Relaxed structures: P63/mmc Pt2Si3(0001) on Fm-3m NiSi2(111)

1 cell of Pt2Si3(0001) on 1 of NiSi2(111), with [2-1-10] along [10-1]; the film is strained by −2.6% and −2.6% in the plane and +2.2% along its normal. The learned potential PET-MAD placed the film on the substrate, for up to three pairs of terminations. DFT then relaxed up to 6 Å on each side of the interface, with the rest of the substrate held and the rest of the film rigid, and the same atoms of each slab alone.

The interface (4 Ni, 4 Pt and 14 Si atoms), relaxed in r2SCAN+rVV10:
22
Lattice="3.8004 0 0 -1.9002 3.2912 0 0 0 36" pbc="T T F"
Si -0.003 2.198 6.522
Ni 3.797 0.004 7.282
Si 1.897 1.102 8.003
Si 3.798 0.001 9.57
Ni 1.898 1.099 10.367
Si -0.002 2.196 11.116
Si 1.886 1.106 12.674
Ni -0.013 2.202 13.439
Si 3.786 0.009 14.253
Si -0.03 2.21 15.783
Ni 3.77 0.017 16.498
Si 1.884 1.106 17.492
Pt -1.886 3.281 19.046
Si 0.005 2.187 19.981
Si 3.764 0.003 21.474
Pt -0.049 2.198 22.433
Si 1.889 1.11 23.773
Pt 0.017 2.221 25.144
Si 0.017 0.028 26.108
Si 0.012 2.229 27.573
Pt 0.013 0.037 28.605
Si 1.912 1.135 29.51

The slab of Fm-3m NiSi2(111) alone (4 Ni and 8 Si atoms), relaxed in r2SCAN+rVV10:
12
Lattice="3.8004 0 0 -1.9002 3.2912 0 0 0 24" pbc="T T F"
Si -0.003 2.198 6.628
Ni 3.797 0.004 7.388
Si 1.897 1.102 8.108
Si 3.798 0.001 9.676
Ni 1.898 1.099 10.472
Si -0.002 2.196 11.222
Si 1.876 1.112 12.781
Ni -0.025 2.209 13.555
Si 3.773 0.016 14.338
Si -0.035 2.214 15.918
Ni 3.767 0.019 16.616
Si 1.868 1.116 17.33

The strained slab of P63/mmc Pt2Si3(0001) alone (4 Pt and 6 Si atoms), relaxed in r2SCAN+rVV10:
10
Lattice="3.8004 0 0 -1.9002 3.2912 0 0 0 24" pbc="T T F"
Pt 0.024 0.028 6.838
Si 0.03 2.219 7.535
Si 0.039 0.021 9.188
Pt 0.039 2.216 10.037
Si 1.93 1.121 11.425
Pt 0.022 2.219 12.781
Si 0.023 0.027 13.745
Si 0.018 2.228 15.21
Pt 0.018 0.036 16.242
Si 1.918 1.133 17.147

The interface (4 Ni, 4 Pt and 14 Si atoms), relaxed in r2SCAN+rVV10:
22
Lattice="3.8004 0 0 -1.9002 3.2912 0 0 0 36" pbc="T T F"
Si -0.003 2.198 6.567
Ni 3.797 0.004 7.327
Si 1.897 1.102 8.047
Si 3.798 0.001 9.615
Ni 1.898 1.099 10.411
Si -0.002 2.196 11.161
Si 1.894 1.099 12.716
Ni -0.005 2.196 13.499
Si 3.791 0.004 14.284
Si -0.013 2.199 15.813
Ni 3.786 0.005 16.618
Si 1.887 1.102 17.409
Si 3.792 0.001 18.925
Pt 1.892 1.098 19.858
Si 0.01 2.184 21.222
Pt 1.927 1.077 22.584
Si -1.88 3.275 23.538
Si 1.916 1.082 25.015
Pt -1.886 3.275 25.963
Si 0.012 2.182 27.377
Pt -1.891 3.277 28.715
Si 1.909 1.083 29.503

The strained slab of P63/mmc Pt2Si3(0001) alone (4 Pt and 6 Si atoms), relaxed in r2SCAN+rVV10:
10
Lattice="3.8004 0 0 -1.9002 3.2912 0 0 0 24" pbc="T T F"
Si 1.905 3.279 6.825
Pt 1.91 1.082 7.557
Si 0.011 2.18 8.971
Pt 1.896 1.093 10.295
Si 1.895 3.286 11.254
Si 1.92 1.075 12.731
Pt -1.882 3.268 13.68
Si 0.016 2.175 15.094
Pt -1.887 3.271 16.432
Si 1.912 1.077 17.219

The interface (4 Ni, 4 Pt and 14 Si atoms), relaxed in r2SCAN+rVV10:
22
Lattice="3.8004 0 0 -1.9002 3.2912 0 0 0 35.84" pbc="T T F"
Si -0.003 2.198 6.558
Ni 3.797 0.004 7.318
Si 1.897 1.102 8.038
Si 3.798 0.001 9.605
Ni 1.898 1.099 10.402
Si -0.002 2.196 11.152
Si 1.897 1.099 12.708
Ni -0.002 2.195 13.49
Si 3.799 0 14.281
Si 0.005 2.19 15.802
Ni -1.892 3.285 16.634
Si 1.911 1.089 17.413
Si -1.895 3.285 18.923
Pt 1.907 1.089 19.992
Si 0.006 2.187 21.023
Si 1.889 1.1 22.503
Pt -0.017 2.201 23.447
Si -1.889 3.28 24.829
Pt 0.007 2.181 26.204
Si 1.907 1.084 27.044
Si 0.004 2.179 28.704
Pt 1.904 1.082 29.399

The strained slab of P63/mmc Pt2Si3(0001) alone (4 Pt and 6 Si atoms), relaxed in r2SCAN+rVV10:
10
Lattice="3.8004 0 0 -1.9002 3.2912 0 0 0 24" pbc="T T F"
Si -1.886 3.276 6.879
Pt 1.91 1.085 7.769
Si 0.012 2.18 8.785
Si 1.928 1.074 10.257
Pt 0.027 2.172 11.203
Si -1.886 3.274 12.576
Pt 0.01 2.175 13.951
Si 1.91 1.078 14.791
Si 0.007 2.173 16.45
Pt 1.908 1.077 17.145
